Relaxed structures from a DFT study of Mn on Ga's site in InGaZnO4 (P2/m)

They can include metastable forms and reference structures, such as a clean host or a free molecule. Learned potentials proposed many of the starting structures, and made any amorphous part.

A periodic cell (Ga23In24MnO96Zn24, charge +1, net moment 3 μB), relaxed in HSE06:
168
Lattice="-9.4983 3.2922 -8.6329 -2.0037 -9.8765 8.6329 -7.7547 6.5843 8.6329" pbc="T T T"
O -11.455 4.96 -5.437
O -8.605 3.299 -5.342
In -10.484 -0.021 -4.318
In -7.625 1.645 -4.325
In -10.486 3.312 -4.326
O -6.634 -0.001 -3.309
O -12.386 3.269 -3.35
O -9.543 -1.654 -3.187
O -9.56 1.647 -3.219
Zn -12.44 0.01 -1.344
Zn -6.68 -0.003 -1.32
Ga -9.549 1.644 -1.258
Zn -12.442 3.285 -1.346
Zn -6.693 3.293 -1.334
Ga -9.554 4.938 -1.251
Zn -12.451 6.582 -1.316
Ga -9.549 -1.642 -1.237
Ga -3.8 1.651 -1.239
Ga -15.322 8.226 -1.233
O -10.464 0.004 -1.066
O -10.463 3.289 -1.059
O -10.464 -3.286 -1.039
O -4.675 -0.038 -0.979
O -7.704 -1.643 -0.928
O -13.461 1.648 -0.944
O -7.707 1.642 -0.948
O -13.464 4.926 -0.938
O -9.545 -4.927 0.93
O -9.537 -1.633 0.924
O -9.536 1.641 0.917
O -3.805 1.678 0.925
O -15.297 4.924 0.932
O -9.545 4.931 0.931
O -15.314 8.225 0.938
O -12.545 -3.267 1.037
O -6.772 -3.284 1.037
O -12.537 0.008 1.041
O -6.772 0.004 1.035
O -12.542 3.287 1.047
O -6.792 3.289 1.035
O -12.553 6.578 1.042
O -3.656 -1.639 1.084
O -1.122 0.019 1.092
Ga -7.696 -4.932 1.241
Ga -7.694 -1.639 1.242
Mn -1.891 -1.647 1.227
Ga -13.452 1.645 1.246
Ga -7.698 1.645 1.242
Ga -13.452 4.928 1.24
Zn -10.556 -6.573 1.314
Zn -10.561 -3.274 1.323
Zn -4.792 -3.316 1.318
Ga -13.454 -1.624 1.253
Zn -10.562 0.006 1.329
Zn -4.795 0.031 1.321
Zn -10.562 3.282 1.304
Zn -16.306 6.566 1.324
O -1.885 -1.647 3.083
O -7.698 -4.934 3.183
O -13.458 -1.637 3.198
O -7.7 -1.64 3.185
O -13.456 1.641 3.198
O -7.703 1.649 3.191
O -13.448 4.933 3.194
O -7.694 4.934 3.182
O -13.458 8.233 3.185
O -10.609 -3.284 3.308
O -4.848 -3.292 3.297
O -10.612 0.006 3.319
O -4.851 0.008 3.302
O -16.349 3.283 3.331
O -10.604 3.282 3.299
O -4.856 3.299 3.319
O -16.35 6.571 3.304
O -10.607 6.588 3.298
In -6.757 -6.583 4.322
In -9.626 -4.929 4.303
In -3.879 -4.942 4.322
In -12.505 -3.278 4.325
In -6.754 -3.289 4.309
In -15.382 -1.644 4.33
In -9.629 -1.642 4.316
In -3.888 -1.645 4.288
In -12.507 0.003 4.332
In -6.756 0.002 4.316
In -15.377 1.641 4.337
In -9.631 1.645 4.317
In -3.88 1.652 4.323
In -12.503 3.283 4.294
In -6.755 3.291 4.315
In -15.37 4.929 4.333
In -9.618 4.936 4.254
In -12.506 6.589 4.288
O -8.662 -6.582 5.308
O -2.906 -6.591 5.328
O -14.408 -3.292 5.33
O -8.653 -3.289 5.313
O -2.887 -3.266 5.282
O -14.406 -0.003 5.337
O -8.655 0.006 5.322
O -14.379 3.29 5.341
O -8.665 3.307 5.322
O -11.552 -4.932 5.436
O -5.803 -4.933 5.432
O -11.555 -1.641 5.447
O -5.8 -1.644 5.427
O -5.809 1.65 5.446
O -11.52 4.937 5.43
O -5.814 -8.251 5.452
O -17.313 1.63 5.462
O -11.558 1.665 5.462
Zn -2.946 -6.571 7.317
Zn -8.694 -3.293 7.302
Zn -14.452 -0.004 7.324
Zn -8.694 -0.013 7.31
Zn -14.434 3.298 7.327
Zn -8.696 3.264 7.284
Ga -11.527 4.939 7.314
Zn -8.697 6.607 7.283
Ga -5.804 -4.932 7.382
Ga -11.557 -1.647 7.392
Ga -5.804 -1.649 7.38
Ga -11.552 1.642 7.402
Ga -5.81 1.634 7.393
Ga -17.31 1.652 7.405
O -6.715 -6.581 7.571
O -12.47 -3.294 7.592
O -6.716 -3.29 7.578
O -18.243 0.002 7.637
O -12.468 0.001 7.59
O -6.718 -0.008 7.585
O -6.739 3.282 7.628
O -3.96 -8.232 7.714
O -9.716 -4.938 7.702
O -3.962 -4.922 7.683
O -9.716 -1.651 7.706
O -15.484 -1.65 7.715
O -9.708 1.643 7.722
O -15.464 1.652 7.714
O -12.425 3.331 7.664
O -9.7 4.935 7.837
O -5.793 -4.931 9.555
O -11.546 -1.652 9.563
O -5.791 -1.652 9.561
O -11.554 1.618 9.568
O -8.79 -3.3 9.679
O -14.554 -0.004 9.672
O -8.789 -0.023 9.687
O -8.869 3.272 9.73
Ga -3.979 -8.175 9.894
Ga -9.704 -4.942 9.859
Zn -12.572 -3.297 9.936
Ga -9.706 -1.665 9.882
Ga -15.466 -1.649 9.871
Ga -9.725 1.59 9.901
Zn -6.828 -6.557 9.964
Zn -6.813 -3.29 9.964
Zn -12.582 -0.023 9.966
Zn -6.81 -0.017 9.973
O -9.709 -1.658 11.834
O -9.706 1.624 11.837
O -6.857 -3.294 11.956
O -12.614 -0.007 11.953
In -8.757 -3.298 12.948
In -11.636 -1.65 12.952
In -8.755 -0.015 12.968
O -10.67 -3.315 13.955
O -7.828 -4.941 14.094

A periodic cell (Ga23In24MnO96Zn24, net moment 4 μB), relaxed in HSE06:
168
Lattice="-9.4983 3.2922 -8.6329 -2.0037 -9.8765 8.6329 -7.7547 6.5843 8.6329" pbc="T T T"
O -11.452 4.954 -5.447
O -8.593 3.291 -5.329
In -10.497 -0.005 -4.354
In -10.498 3.298 -4.358
In -7.622 1.645 -4.321
O -12.389 3.272 -3.353
O -6.653 0 -3.309
O -9.554 -1.641 -3.197
O -9.574 1.647 -3.226
Zn -12.441 0.015 -1.353
Zn -12.437 3.287 -1.354
Ga -9.555 -1.639 -1.25
Zn -6.705 0.012 -1.32
Ga -9.563 1.651 -1.27
Zn -6.699 3.296 -1.329
Ga -9.554 4.934 -1.256
Zn -12.439 6.577 -1.324
Ga -3.811 1.663 -1.245
Ga -15.294 8.226 -1.238
O -10.467 0.008 -1.056
O -4.726 0.023 -1.051
O -10.467 3.293 -1.06
O -10.461 -3.287 -1.048
O -7.713 -1.642 -0.931
O -13.458 1.652 -0.941
O -7.729 1.656 -0.95
O -13.447 4.926 -0.946
O -9.538 -4.926 0.923
O -9.548 -1.635 0.925
O -3.878 -1.643 0.9
O -9.551 1.654 0.933
O -3.792 1.66 0.927
O -15.27 4.922 0.932
O -9.547 4.932 0.938
O -15.29 8.227 0.93
O -12.542 -3.263 1.029
O -6.803 -3.291 1.038
O -12.541 0.012 1.048
O -6.812 0.016 1.041
O -1.001 0.084 1.02
O -6.799 3.291 1.046
O -12.537 6.576 1.047
O -12.534 3.29 1.052
Ga -7.7 -4.94 1.243
Ga -13.454 -1.626 1.244
Ga -7.706 -1.641 1.24
Mn -1.93 -1.648 1.174
Zn -10.549 -6.575 1.316
Zn -10.563 -3.284 1.318
Zn -4.823 -3.307 1.316
Zn -10.564 0.008 1.326
Zn -4.828 0.019 1.314
Ga -13.449 1.652 1.252
Ga -7.717 1.655 1.257
Zn -10.563 3.291 1.343
Ga -13.436 4.93 1.262
Zn -16.294 6.566 1.319
O -1.949 -1.647 3.078
O -7.702 -4.938 3.188
O -13.455 -1.642 3.19
O -7.702 -1.644 3.186
O -13.452 1.653 3.199
O -7.711 1.657 3.206
O -13.436 4.936 3.211
O -7.707 4.936 3.208
O -13.449 8.222 3.193
O -10.607 -3.29 3.306
O -4.859 -3.3 3.303
O -10.603 0.005 3.316
O -4.862 0.009 3.302
O -16.355 3.292 3.314
O -10.604 3.296 3.336
O -4.862 3.296 3.313
O -16.345 6.581 3.308
O -10.604 6.578 3.333
In -6.754 -6.583 4.308
In -9.629 -4.936 4.312
In -3.878 -4.94 4.311
In -12.504 -3.288 4.318
In -6.756 -3.291 4.313
In -15.381 -1.646 4.315
In -9.63 -1.646 4.311
In -3.885 -1.645 4.273
In -12.506 0 4.313
In -6.756 0.001 4.315
In -15.379 1.645 4.319
In -9.63 1.647 4.341
In -3.879 1.649 4.308
In -12.5 3.293 4.346
In -6.756 3.292 4.336
In -15.378 4.936 4.321
In -9.627 4.937 4.339
In -12.5 6.582 4.343
O -8.654 -6.584 5.314
O -2.901 -6.578 5.323
O -14.406 -3.294 5.318
O -8.655 -3.292 5.316
O -2.891 -3.27 5.283
O -14.404 -0.002 5.321
O -8.65 -0.007 5.323
O -14.407 3.292 5.328
O -5.812 -8.222 5.442
O -11.558 -4.942 5.429
O -5.805 -4.936 5.435
O -11.556 -1.647 5.44
O -5.801 -1.646 5.431
O -17.306 1.647 5.446
O -11.561 1.636 5.447
O -5.8 1.64 5.44
O -8.656 3.298 5.362
O -11.536 4.939 5.495
Zn -2.945 -6.565 7.312
Zn -8.698 -3.299 7.306
Zn -14.445 -0.007 7.309
Zn -8.693 -0.021 7.312
Zn -14.454 3.29 7.317
Ga -5.807 -4.929 7.382
Ga -11.556 -1.657 7.387
Ga -5.801 -1.646 7.379
Ga -17.303 1.65 7.393
Ga -11.561 1.629 7.393
Ga -5.79 1.636 7.388
Zn -8.68 3.26 7.353
Ga -11.59 4.939 7.446
Zn -8.685 6.612 7.351
O -6.725 -6.569 7.589
O -12.465 -3.3 7.584
O -6.719 -3.286 7.583
O -18.202 -0.002 7.586
O -12.469 -0.016 7.596
O -6.712 -0.003 7.589
O -12.474 3.27 7.583
O -6.695 3.283 7.588
O -3.975 -8.206 7.684
O -9.721 -4.939 7.7
O -3.965 -4.913 7.686
O -15.456 -1.654 7.709
O -9.718 -1.66 7.703
O -15.461 1.638 7.701
O -9.721 1.618 7.689
O -9.714 4.935 7.836
O -5.795 -4.931 9.559
O -11.547 -1.661 9.571
O -5.789 -1.651 9.562
O -11.543 1.634 9.563
O -8.796 -3.305 9.685
O -14.546 -0.003 9.683
O -8.791 -0.032 9.681
O -8.75 3.207 9.655
Ga -3.952 -8.198 9.873
Ga -9.712 -4.943 9.89
Ga -15.452 -1.652 9.881
Ga -9.709 -1.666 9.89
Ga -9.698 1.613 9.878
Zn -6.82 -6.575 9.956
Zn -12.565 -3.301 9.974
Zn -6.816 -3.29 9.961
Zn -12.565 -0.011 9.958
Zn -6.81 -0.006 9.957
O -9.711 -1.66 11.84
O -9.707 1.632 11.824
O -12.605 -0.007 11.947
O -6.863 -3.291 11.95
In -8.76 -3.296 12.97
In -11.633 -1.649 12.971
In -8.755 -0.004 12.955
O -10.662 -3.301 13.992
O -7.805 -4.941 14.081

A periodic cell (Ga23In24MnO96Zn24, charge -1, net moment 5 μB), relaxed in HSE06:
168
Lattice="-9.4983 3.2922 -8.6329 -2.0037 -9.8765 8.6329 -7.7547 6.5843 8.6329" pbc="T T T"
O -11.45 4.947 -5.433
O -8.601 3.291 -5.31
In -10.505 0.004 -4.294
In -7.629 1.645 -4.317
In -10.504 3.288 -4.293
O -6.663 -0.001 -3.317
O -12.413 3.317 -3.286
O -9.554 -1.645 -3.185
O -9.528 1.645 -3.161
Zn -12.443 0.005 -1.31
Zn -6.693 0.007 -1.326
Ga -3.814 1.663 -1.266
Zn -12.439 3.3 -1.309
Zn -6.697 3.293 -1.327
Zn -12.441 6.585 -1.328
Ga -15.298 8.229 -1.25
Ga -9.549 -1.647 -1.241
Ga -9.548 1.65 -1.23
Ga -9.552 4.936 -1.239
O -4.73 0.041 -1.097
O -10.462 -3.291 -1.043
O -10.459 0 -1.028
O -10.461 3.294 -1.039
O -7.706 -1.646 -0.93
O -13.465 1.653 -0.922
O -7.707 1.651 -0.911
O -13.456 4.944 -0.926
O -3.946 -1.65 0.816
O -9.528 -4.931 0.924
O -9.537 -1.649 0.93
O -9.547 1.655 0.937
O -3.785 1.653 0.935
O -15.28 4.925 0.925
O -9.543 4.939 0.932
O -15.297 8.229 0.93
O -12.54 -3.256 1.041
O -6.796 -3.303 1.039
O -12.541 0.011 1.044
O -0.954 0.156 0.952
O -12.533 3.295 1.044
O -12.535 6.585 1.049
O -6.803 0.006 1.052
O -6.797 3.297 1.059
Ga -7.696 -4.941 1.24
Ga -7.691 -1.651 1.237
Ga -13.46 -1.63 1.237
Mn -1.927 -1.649 1.227
Ga -13.456 1.655 1.241
Ga -13.446 4.94 1.246
Zn -10.556 -6.571 1.33
Zn -10.562 -3.297 1.314
Zn -4.81 -3.3 1.319
Zn -10.556 -0.002 1.319
Zn -4.813 0.001 1.318
Ga -7.704 1.649 1.252
Zn -16.308 6.568 1.327
Zn -10.557 3.299 1.356
O -7.701 -4.94 3.188
O -7.694 -1.656 3.184
O -13.458 -1.642 3.186
O -7.704 1.644 3.196
O -13.461 1.652 3.182
O -13.458 4.938 3.187
O -7.716 4.936 3.219
O -13.458 8.226 3.186
O -10.606 -3.298 3.306
O -4.847 -3.291 3.313
O -1.942 -1.645 3.307
O -10.6 -0.005 3.304
O -4.845 -0.006 3.312
O -16.365 3.298 3.299
O -10.599 3.299 3.337
O -4.862 3.291 3.312
O -16.362 6.587 3.318
O -10.6 6.571 3.338
In -6.756 -6.584 4.297
In -9.63 -4.943 4.317
In -3.877 -4.939 4.308
In -12.507 -3.294 4.315
In -6.747 -3.294 4.31
In -9.627 -1.654 4.303
In -15.386 -1.644 4.306
In -3.862 -1.646 4.335
In -12.508 -0.004 4.297
In -6.746 -0.006 4.303
In -15.387 1.649 4.305
In -9.628 1.641 4.334
In -3.877 1.647 4.311
In -12.511 3.294 4.328
In -6.759 3.288 4.336
In -15.387 4.941 4.306
In -12.511 6.582 4.328
In -9.64 4.935 4.411
O -8.649 -6.585 5.319
O -2.899 -6.576 5.316
O -14.407 -3.282 5.318
O -8.65 -3.298 5.313
O -2.915 -3.316 5.348
O -14.408 0.001 5.308
O -8.643 -0.023 5.306
O -14.424 3.293 5.307
O -8.646 3.267 5.346
O -5.821 -8.211 5.418
O -11.555 -4.937 5.445
O -5.809 -4.94 5.438
O -11.557 -1.651 5.431
O -5.801 -1.651 5.443
O -11.572 1.621 5.412
O -5.799 1.632 5.437
O -17.305 1.66 5.434
O -11.601 4.937 5.446
Zn -2.946 -6.566 7.302
Zn -8.701 -3.306 7.302
Zn -14.45 -0.005 7.296
Zn -8.699 -0.027 7.296
Zn -14.447 3.285 7.3
Ga -5.813 -4.934 7.38
Ga -11.56 -1.659 7.379
Ga -5.808 -1.645 7.387
Ga -17.304 1.644 7.383
Ga -11.567 1.623 7.363
Ga -5.8 1.646 7.385
Zn -8.705 3.267 7.377
Ga -11.587 4.936 7.435
Zn -8.706 6.604 7.38
O -12.484 3.246 7.526
O -3.992 -8.179 7.647
O -6.729 -6.57 7.595
O -12.469 -3.299 7.581
O -6.722 -3.289 7.588
O -18.19 -0.002 7.551
O -12.476 -0.022 7.585
O -6.717 -0.001 7.587
O -9.741 1.588 7.636
O -6.687 3.292 7.553
O -9.731 4.936 7.581
O -9.717 -4.944 7.698
O -3.976 -4.925 7.71
O -9.722 -1.671 7.691
O -15.459 -1.648 7.707
O -15.462 1.64 7.69
O -5.805 -4.932 9.57
O -11.552 -1.661 9.564
O -5.801 -1.647 9.56
O -11.538 1.635 9.56
O -8.709 3.131 9.578
O -8.803 -3.308 9.683
O -14.545 -0.003 9.681
O -8.8 -0.044 9.67
Ga -3.942 -8.195 9.879
Ga -9.713 -4.945 9.914
Ga -9.715 -1.67 9.888
Ga -15.46 -1.648 9.874
Zn -12.561 -0.004 9.949
Zn -6.823 0.004 9.944
Ga -9.693 1.607 9.877
Zn -6.816 -6.587 9.955
Zn -12.566 -3.299 9.989
Zn -6.824 -3.29 9.958
O -9.713 -1.654 11.83
O -9.706 1.642 11.828
O -6.87 -3.287 11.943
O -12.604 -0.003 11.939
In -8.761 0.002 12.943
In -8.766 -3.292 12.972
In -11.636 -1.648 12.97
O -10.652 -3.274 13.982
O -7.796 -4.938 14.065

A periodic cell (Ga23In24MnO96Zn24, charge +1, net moment 3 μB), relaxed in DD-r2SCAN (24.7% exact exchange):
168
Lattice="-9.4467 3.2725 -8.5453 -1.9887 -9.8174 8.5453 -7.7065 6.545 8.5453" pbc="T T T"
O -11.39 4.93 -5.382
O -8.558 3.279 -5.287
In -10.426 -0.02 -4.269
In -7.583 1.636 -4.277
In -10.428 3.293 -4.276
O -6.596 -0.001 -3.269
O -12.317 3.251 -3.307
O -9.506 1.638 -3.178
O -9.49 -1.644 -3.149
Zn -12.366 0.01 -1.318
Zn -6.639 -0.003 -1.296
Zn -12.369 3.267 -1.319
Zn -6.653 3.274 -1.308
Zn -12.378 6.545 -1.292
Ga -9.495 -1.632 -1.216
Ga -9.496 1.634 -1.235
Ga -3.781 1.641 -1.218
Ga -9.501 4.91 -1.229
Ga -15.237 8.178 -1.213
O -10.403 -3.266 -1.022
O -10.403 0.003 -1.047
O -4.647 -0.038 -0.964
O -10.403 3.27 -1.041
O -7.66 -1.633 -0.917
O -13.385 1.639 -0.931
O -7.663 1.631 -0.936
O -13.389 4.899 -0.926
O -9.487 -4.897 0.925
O -9.48 -1.624 0.918
O -9.479 1.631 0.911
O -3.781 1.666 0.92
O -15.207 4.896 0.925
O -9.488 4.904 0.925
O -15.226 8.177 0.932
O -6.733 -3.265 1.026
O -12.471 -3.247 1.026
O -12.464 0.008 1.028
O -6.732 0.003 1.024
O -12.47 3.269 1.034
O -6.752 3.269 1.023
O -12.482 6.541 1.03
O -3.637 -1.629 1.074
O -1.11 0.022 1.078
Ga -7.649 -4.902 1.227
Ga -13.374 -1.614 1.235
Ga -7.648 -1.63 1.226
Mn -1.877 -1.636 1.209
Ga -13.372 1.636 1.228
Ga -7.651 1.635 1.225
Ga -13.373 4.9 1.223
Zn -10.497 -6.532 1.297
Zn -10.501 -3.255 1.305
Zn -4.766 -3.294 1.302
Zn -10.502 0.006 1.309
Zn -4.769 0.029 1.303
Zn -10.502 3.263 1.283
Zn -16.214 6.527 1.306
O -1.875 -1.636 3.06
O -7.647 4.905 3.147
O -7.652 -4.904 3.152
O -13.378 -1.627 3.164
O -7.654 -1.63 3.153
O -13.377 1.631 3.162
O -7.656 1.639 3.157
O -13.37 4.905 3.159
O -13.379 8.185 3.153
O -10.547 -3.264 3.274
O -4.818 -3.272 3.265
O -10.549 0.006 3.283
O -4.822 0.008 3.268
O -16.254 3.264 3.296
O -10.542 3.262 3.262
O -4.826 3.279 3.284
O -16.255 6.533 3.271
O -10.545 6.551 3.262
In -3.862 -1.634 4.249
In -12.429 3.264 4.25
In -9.561 4.907 4.208
In -12.432 6.55 4.246
In -6.716 -6.543 4.282
In -9.569 -4.899 4.264
In -3.855 -4.912 4.282
In -12.431 -3.258 4.284
In -6.713 -3.269 4.27
In -15.292 -1.634 4.287
In -9.572 -1.631 4.275
In -12.433 0.004 4.289
In -6.715 0.003 4.276
In -15.286 1.632 4.294
In -9.574 1.636 4.274
In -3.856 1.643 4.283
In -6.714 3.272 4.272
In -15.28 4.9 4.291
O -2.869 -3.247 5.238
O -2.887 -6.552 5.28
O -8.61 -6.542 5.262
O -14.322 -3.271 5.282
O -8.601 -3.268 5.266
O -14.321 -0.002 5.287
O -8.603 0.007 5.274
O -14.293 3.271 5.292
O -8.614 3.289 5.271
O -5.779 -8.202 5.402
O -11.484 -4.902 5.387
O -5.768 -4.904 5.384
O -11.487 -1.631 5.397
O -5.765 -1.633 5.379
O -17.211 1.62 5.411
O -5.775 1.642 5.397
O -11.49 1.657 5.41
O -11.451 4.908 5.377
Zn -8.639 -3.272 7.239
Zn -8.64 -0.012 7.247
Zn -8.641 3.244 7.218
Ga -11.459 4.91 7.247
Zn -8.642 6.57 7.218
Zn -2.924 -6.532 7.253
Ga -5.77 -4.902 7.317
Ga -11.49 -1.636 7.325
Ga -5.769 -1.639 7.314
Zn -14.365 -0.003 7.259
Ga -17.208 1.642 7.337
Ga -11.485 1.633 7.334
Ga -5.776 1.626 7.327
Zn -14.345 3.278 7.262
O -6.673 -6.542 7.502
O -12.396 -3.273 7.522
O -6.675 -3.27 7.508
O -12.394 0.003 7.519
O -6.677 -0.007 7.515
O -3.937 -8.182 7.638
O -9.659 -4.908 7.626
O -3.938 -4.893 7.609
O -15.395 -1.638 7.638
O -9.659 -1.641 7.629
O -18.135 0.003 7.563
O -15.373 1.643 7.636
O -9.652 1.633 7.645
O -12.35 3.312 7.59
O -6.698 3.263 7.555
O -9.64 4.906 7.757
O -5.755 -4.902 9.461
O -11.475 -1.639 9.469
O -5.753 -1.641 9.467
O -11.484 1.61 9.475
O -8.736 -3.279 9.578
O -14.467 -0.003 9.573
O -8.735 -0.022 9.587
O -8.81 3.249 9.628
Ga -3.951 -8.125 9.791
Ga -9.642 -4.912 9.755
Zn -12.498 -3.275 9.828
Ga -9.645 -1.654 9.778
Ga -15.373 -1.638 9.768
Ga -9.664 1.58 9.797
Zn -6.786 -6.519 9.857
Zn -6.772 -3.27 9.856
Zn -12.508 -0.022 9.859
Zn -6.769 -0.016 9.865
O -9.648 -1.647 11.712
O -9.645 1.616 11.717
O -6.813 -3.274 11.832
O -12.537 -0.006 11.831
In -8.702 -3.278 12.818
In -11.564 -1.639 12.822
In -8.699 -0.015 12.838
O -10.604 -3.295 13.817
O -7.778 -4.911 13.955

A periodic cell (Ga23In24MnO96Zn24, net moment 4 μB), relaxed in DD-r2SCAN (24.7% exact exchange):
168
Lattice="-9.4467 3.2725 -8.5453 -1.9887 -9.8174 8.5453 -7.7065 6.545 8.5453" pbc="T T T"
O -11.388 4.924 -5.394
O -8.545 3.271 -5.277
In -10.437 -0.006 -4.308
In -7.58 1.635 -4.276
In -10.438 3.278 -4.311
O -6.615 -0.001 -3.273
O -12.319 3.254 -3.312
O -9.5 -1.632 -3.162
O -9.519 1.637 -3.187
Zn -12.367 0.014 -1.329
Zn -6.664 0.01 -1.299
Zn -12.364 3.268 -1.33
Zn -6.658 3.275 -1.307
Zn -12.366 6.539 -1.303
Ga -9.501 -1.63 -1.232
Ga -9.509 1.64 -1.249
Ga -3.79 1.652 -1.229
Ga -9.501 4.905 -1.236
Ga -15.207 8.178 -1.223
O -10.4 -3.268 -1.035
O -10.406 0.006 -1.041
O -4.697 0.022 -1.04
O -10.406 3.273 -1.043
O -7.669 -1.633 -0.924
O -13.382 1.642 -0.932
O -7.683 1.645 -0.94
O -13.372 4.898 -0.936
O -9.48 -4.897 0.914
O -9.49 -1.628 0.916
O -3.857 -1.633 0.893
O -9.493 1.643 0.921
O -3.767 1.649 0.917
O -15.181 4.894 0.921
O -9.489 4.903 0.927
O -15.2 8.179 0.92
O -6.762 -3.273 1.023
O -12.468 -3.244 1.015
O -12.467 0.011 1.031
O -6.771 0.014 1.026
O -0.992 0.086 1.006
O -12.461 3.271 1.034
O -6.758 3.271 1.03
O -12.464 6.538 1.031
Ga -7.652 -4.911 1.223
Ga -13.373 -1.617 1.223
Ga -7.658 -1.632 1.22
Mn -1.919 -1.638 1.16
Ga -13.369 1.642 1.23
Ga -7.669 1.644 1.235
Ga -13.357 4.901 1.239
Zn -10.487 -6.535 1.297
Zn -10.502 -3.266 1.296
Zn -4.796 -3.289 1.296
Zn -10.503 0.007 1.302
Zn -4.802 0.02 1.294
Zn -10.503 3.271 1.316
Zn -16.199 6.528 1.299
O -1.936 -1.637 3.055
O -7.655 -4.908 3.153
O -13.375 -1.632 3.153
O -7.655 -1.635 3.15
O -13.372 1.643 3.16
O -7.664 1.646 3.167
O -13.357 4.907 3.172
O -7.66 4.906 3.169
O -13.369 8.173 3.157
O -10.544 -3.272 3.269
O -4.829 -3.281 3.268
O -10.539 0.005 3.276
O -4.831 0.009 3.266
O -16.259 3.273 3.274
O -10.541 3.275 3.294
O -4.831 3.275 3.274
O -16.249 6.542 3.271
O -10.54 6.54 3.292
In -3.86 -1.636 4.234
In -6.713 -6.544 4.263
In -9.571 -4.907 4.269
In -3.854 -4.911 4.269
In -12.43 -3.268 4.274
In -6.715 -3.272 4.27
In -15.29 -1.636 4.269
In -9.572 -1.636 4.266
In -12.431 0 4.266
In -6.715 0.001 4.27
In -15.288 1.635 4.271
In -9.573 1.637 4.293
In -3.854 1.639 4.266
In -12.426 3.273 4.297
In -6.715 3.272 4.289
In -15.286 4.906 4.275
In -9.569 4.907 4.289
In -12.426 6.543 4.295
O -2.872 -3.252 5.236
O -8.601 -6.544 5.265
O -2.881 -6.54 5.272
O -14.32 -3.273 5.267
O -8.602 -3.272 5.265
O -14.318 -0.002 5.267
O -8.598 -0.007 5.27
O -14.321 3.272 5.274
O -8.604 3.279 5.306
O -5.776 -8.173 5.388
O -11.489 -4.912 5.378
O -5.77 -4.907 5.384
O -11.488 -1.637 5.386
O -5.766 -1.636 5.379
O -17.203 1.637 5.391
O -11.492 1.626 5.391
O -5.766 1.631 5.387
O -11.467 4.909 5.436
Zn -2.922 -6.527 7.245
Zn -8.642 -3.279 7.24
Zn -14.357 -0.006 7.24
Zn -8.638 -0.02 7.244
Zn -14.364 3.269 7.248
Ga -5.772 -4.901 7.313
Ga -11.488 -1.646 7.317
Ga -5.766 -1.636 7.311
Ga -17.201 1.64 7.321
Ga -11.492 1.62 7.32
Ga -5.756 1.628 7.319
Zn -8.626 3.241 7.281
Zn -8.63 6.572 7.28
Ga -11.521 4.909 7.369
O -6.682 -6.532 7.515
O -12.39 -3.28 7.51
O -6.676 -3.267 7.509
O -18.094 -0.002 7.509
O -12.394 -0.015 7.52
O -6.67 -0.003 7.515
O -12.398 3.251 7.505
O -6.653 3.265 7.511
O -3.95 -8.158 7.603
O -9.662 -4.91 7.621
O -3.94 -4.886 7.608
O -15.365 -1.642 7.628
O -9.66 -1.65 7.623
O -15.37 1.628 7.621
O -9.663 1.609 7.607
O -9.657 4.906 7.746
O -5.756 -4.902 9.462
O -11.475 -1.649 9.472
O -5.751 -1.64 9.464
O -11.471 1.625 9.465
O -8.741 -3.285 9.58
O -14.458 -0.003 9.58
O -8.737 -0.031 9.577
O -8.693 3.185 9.553
Ga -3.923 -8.148 9.767
Zn -6.778 -6.536 9.846
Ga -9.649 -4.914 9.78
Zn -6.774 -3.27 9.849
Ga -9.647 -1.655 9.781
Ga -15.357 -1.642 9.773
Zn -12.49 -0.01 9.848
Zn -6.769 -0.005 9.845
Ga -9.638 1.602 9.772
Zn -12.49 -3.28 9.861
O -9.65 -1.65 11.714
O -9.646 1.622 11.701
O -6.818 -3.271 11.822
O -12.527 -0.006 11.821
In -8.703 -3.276 12.835
In -11.561 -1.639 12.837
In -8.699 -0.005 12.821
O -10.594 -3.282 13.85
O -7.754 -4.911 13.938
